Relaxed surfaces of AcSe4Sr4As (P4/nmm)

Miller indices refer to the conventional cell with roughly a = 4.4 Å, c = 31.4 Å. A slab's termination, or an adsorbate's site, needn't be the most stable one. Unless it was free, the lattice is the bulk crystal's, which may come from another functional.

A (001) slab (2 Ac, 2 As, 8 Se and 8 Sr atoms), relaxed in r2SCAN+rVV10 with the first 12 atoms held:
20
Lattice="4.4491 0 0 0 4.4491 0 0 0 44.0853" pbc="T T F"
Se 1.112 1.112 14.132
Sr 3.337 3.337 14.135
Sr 1.112 1.112 17.246
Se 3.337 3.337 17.25
Se 1.112 1.112 20.359
Sr 3.337 3.337 20.365
Sr 1.112 1.112 23.47
Se 3.337 3.337 23.481
Se 1.112 1.112 26.582
Sr 3.337 3.337 26.606
Ac 1.112 1.112 29.781
As 3.337 3.337 29.784
Se 1.112 1.112 7.885
Sr 3.337 3.337 7.974
Sr 1.112 1.112 11.005
Se 3.337 3.337 11.027
As 1.112 1.112 32.979
Ac 3.337 3.337 32.998
Sr 1.112 1.112 36.091
Se 3.337 3.337 36.201

A (001) slab (2 Ac, 2 As, 8 Se and 8 Sr atoms), relaxed in r2SCAN+rVV10:
20
Lattice="4.4491 0 0 0 4.4491 0 0 0 44.0757" pbc="T T F"
Se 3.337 3.337 7.875
Sr 1.112 1.112 7.963
Se 1.112 1.112 11.017
Sr 3.337 3.337 10.996
Sr 1.112 1.112 14.125
Se 3.337 3.337 14.127
Se 1.112 1.112 17.236
Sr 3.337 3.337 17.256
Ac 1.112 1.112 20.435
As 3.337 3.337 20.437
As 1.112 1.112 23.639
Ac 3.337 3.337 23.641
Sr 1.112 1.112 26.819
Se 3.337 3.337 26.84
Se 1.112 1.112 29.948
Sr 3.337 3.337 29.951
Sr 1.112 1.112 33.08
Se 3.337 3.337 33.059
Sr 3.337 3.337 36.112
Se 1.112 1.112 36.201

A (110) slab (8 Ac, 8 As, 32 Se and 32 Sr atoms), relaxed in r2SCAN+rVV10:
80
Lattice="6.2919 0 0 0 31.3864 0 0 0 25.2379" pbc="T T F"
Ac 0 1.582 7.908
As 3.146 1.581 7.874
Se 0 4.78 7.884
Se 3.146 7.896 7.919
Se 0 11.018 7.918
Se 3.146 14.134 7.919
Se 0 17.252 7.919
Se 3.146 20.368 7.918
Se 0 23.49 7.919
Se 3.146 26.606 7.884
As 0 29.805 7.874
Ac 3.146 29.805 7.908
Sr 3.146 4.762 7.971
Sr 0 7.905 8.006
Sr 3.146 11.015 8.009
Sr 0 14.135 8.009
Sr 3.146 17.252 8.009
Sr 0 20.371 8.009
Sr 3.146 23.482 8.006
Sr 0 26.624 7.971
As 0 1.599 11.011
Ac 3.146 1.601 11.019
Sr 0 4.768 11.026
Sr 3.146 7.901 11.04
Sr 0 11.015 11.041
Sr 3.146 14.134 11.042
Sr 0 17.252 11.042
Sr 3.146 20.371 11.041
Sr 0 23.485 11.04
Sr 3.146 26.618 11.026
Ac 0 29.786 11.019
As 3.146 29.787 11.011
Se 3.146 4.789 11.064
Se 0 7.893 11.068
Se 3.146 11.017 11.071
Se 0 14.134 11.071
Se 3.146 17.253 11.071
Se 0 20.37 11.071
Se 3.146 23.493 11.068
Se 0 26.597 11.064
Ac 0 1.601 14.219
As 3.146 1.599 14.227
Se 0 4.789 14.174
Sr 3.146 4.768 14.212
Sr 0 7.901 14.198
Se 3.146 7.893 14.17
Se 0 11.017 14.166
Sr 3.146 11.015 14.197
Sr 0 14.134 14.196
Se 3.146 14.134 14.167
Se 0 17.253 14.167
Sr 3.146 17.252 14.196
Sr 0 20.371 14.197
Se 3.146 20.37 14.166
Se 0 23.493 14.17
Sr 3.146 23.485 14.198
Sr 0 26.618 14.212
Se 3.146 26.597 14.174
As 0 29.787 14.227
Ac 3.146 29.786 14.219
Sr 3.146 7.905 17.232
Sr 0 11.015 17.229
Sr 3.146 14.135 17.229
Sr 0 17.252 17.229
Sr 3.146 20.371 17.229
Sr 0 23.482 17.232
Ac 3.146 1.582 17.33
Sr 0 4.762 17.267
Se 0 7.896 17.319
Se 3.146 11.018 17.32
Se 0 14.134 17.319
Se 3.146 17.252 17.319
Se 0 20.368 17.32
Se 3.146 23.49 17.319
Sr 3.146 26.624 17.267
Ac 0 29.805 17.33
As 0 1.581 17.364
Se 3.146 4.78 17.354
Se 0 26.606 17.354
As 3.146 29.805 17.364

A (111) slab (8 Ac, 8 As, 32 Se and 32 Sr atoms), relaxed in r2SCAN+rVV10 with the first 28 atoms held:
80
Lattice="6.2919 0 0 3.146 31.5436 0 0 0 28.0119" pbc="T T F"
Sr 3.146 16.378 11.962
Se 6.292 16.382 11.963
Se 3.146 19.476 12.273
Sr 6.292 19.481 12.273
Sr 3.146 22.571 12.583
Se 6.292 22.582 12.584
Se 3.146 25.668 12.894
Sr 6.292 25.691 12.896
Ac 3.146 28.851 13.213
As 6.292 28.854 13.213
Ac 3.146 0.496 13.532
As 6.292 0.493 13.532
Sr 6.292 3.656 13.849
Se 3.146 3.679 13.851
Sr 3.146 6.776 14.162
Se 6.292 6.765 14.161
Se 3.146 9.871 14.472
Sr 6.292 9.866 14.471
Sr 3.146 12.969 14.782
Se 6.292 12.966 14.782
Se 3.146 16.068 15.093
Sr 6.292 16.064 15.093
Sr 3.146 19.167 15.404
Se 6.292 19.162 15.403
Se 3.146 22.269 15.715
Sr 6.292 22.258 15.713
Sr 3.146 25.378 16.026
Se 6.292 25.354 16.024
Se 6.292 7.588 7.883
Sr 3.146 7.697 7.993
Se 3.146 10.638 8.272
Sr 6.292 10.585 8.351
Se 6.292 13.669 8.56
Sr 3.146 13.676 8.652
Se 3.146 16.745 8.853
Sr 6.292 16.733 8.934
Sr 3.146 19.817 9.241
Se 6.292 19.82 9.159
Se 3.146 22.91 9.472
Sr 6.292 22.892 9.55
Sr 3.146 26.008 9.834
Se 6.292 25.997 9.759
As 3.146 29.166 10.079
Ac 6.292 29.158 10.12
As 3.146 0.749 10.385
Ac 6.292 0.752 10.428
Se 6.292 3.894 10.745
Sr 3.146 3.848 10.813
Sr 6.292 7.005 10.911
Se 3.146 7.013 10.961
Sr 3.146 10.179 11.371
Se 6.292 10.166 11.387
Se 3.146 13.282 11.689
Sr 6.292 13.283 11.663
As 3.146 28.525 16.388
Ac 6.292 28.523 16.386
As 3.146 0.175 16.705
Ac 6.292 0.167 16.696
Sr 3.146 3.408 17.131
Se 6.292 3.41 17.087
Sr 6.292 6.562 17.172
Se 3.146 6.525 17.252
Sr 3.146 9.598 17.515
Se 6.292 9.597 17.6
Sr 6.292 12.685 17.82
Se 3.146 12.673 17.902
Sr 3.146 15.766 18.129
Se 6.292 15.76 18.21
Sr 6.292 18.853 18.44
Se 3.146 18.842 18.519
Sr 3.146 21.928 18.746
Se 6.292 21.93 18.826
Sr 6.292 25.029 19.09
Se 3.146 25.001 19.158
Ac 3.146 28.15 19.469
As 6.292 28.151 19.51
As 3.146 31.257 19.822
Ac 6.292 31.299 19.792
Sr 6.292 2.713 20.09
Se 3.146 2.837 20.19

A (112) slab (8 Ac, 8 As, 32 Se and 32 Sr atoms), relaxed in r2SCAN+rVV10:
80
Lattice="6.2919 0 0 0 32.0108 0 0 0 28.1164" pbc="T T F"
Se 0 7.046 7.825
Sr 3.146 7.137 7.95
Se 3.146 25.949 8.415
Se 3.146 10.039 8.523
Sr 0 26.057 8.533
Sr 0 9.981 8.599
Se 0 13.02 9.147
As 0 29.012 9.105
Ac 3.146 28.972 9.13
Sr 3.146 13.014 9.243
Ac 0 0.047 9.781
As 3.146 0.047 9.751
Se 3.146 16.031 9.791
Sr 0 16.004 9.881
Se 0 3.106 10.42
Se 0 19.026 10.43
Sr 3.146 3.047 10.503
Sr 3.146 19.017 10.519
Sr 0 6.178 10.782
Se 3.146 6.174 10.84
Se 3.146 22.022 11.074
Sr 0 21.976 11.172
Sr 3.146 25.108 11.406
Se 0 25.097 11.458
Se 0 9.265 11.576
Sr 3.146 9.28 11.559
Sr 0 12.328 12.194
Se 3.146 12.326 12.222
Ac 0 28.283 12.175
As 3.146 28.276 12.156
Sr 3.146 15.376 12.847
As 0 31.416 12.825
Ac 3.146 31.419 12.84
Se 0 15.37 12.872
Sr 0 2.517 13.48
Se 3.146 2.523 13.534
Sr 0 18.42 13.507
Se 3.146 18.416 13.525
Se 0 5.6 13.941
Sr 3.146 5.595 13.991
Sr 3.146 21.469 14.126
Se 0 21.464 14.176
Sr 0 8.644 14.609
Se 3.146 8.648 14.591
Sr 0 24.547 14.636
Se 3.146 24.541 14.582
Se 0 11.694 15.244
Sr 3.146 11.688 15.27
As 0 27.658 15.291
Ac 3.146 27.655 15.277
Sr 0 14.736 15.922
Se 3.146 14.738 15.894
Ac 0 30.792 15.941
As 3.146 30.799 15.96
Se 0 17.799 16.54
Sr 3.146 17.784 16.557
Se 0 1.967 16.658
Sr 3.146 1.955 16.71
Sr 0 5.088 16.944
Se 3.146 5.042 17.043
Sr 0 20.886 17.334
Se 3.146 20.89 17.277
Sr 3.146 8.047 17.597
Sr 3.146 24.017 17.613
Se 0 8.038 17.686
Se 0 23.957 17.697
Sr 0 11.06 18.235
Se 3.146 11.033 18.325
Ac 0 27.017 18.335
As 3.146 27.017 18.366
Sr 3.146 14.05 18.873
Se 0 14.044 18.969
As 0 30.063 19.012
Ac 3.146 30.103 18.987
Sr 0 17.083 19.517
Sr 0 1.007 19.584
Se 3.146 17.024 19.593
Se 3.146 1.115 19.702
Sr 3.146 19.927 20.167
Se 0 20.017 20.291
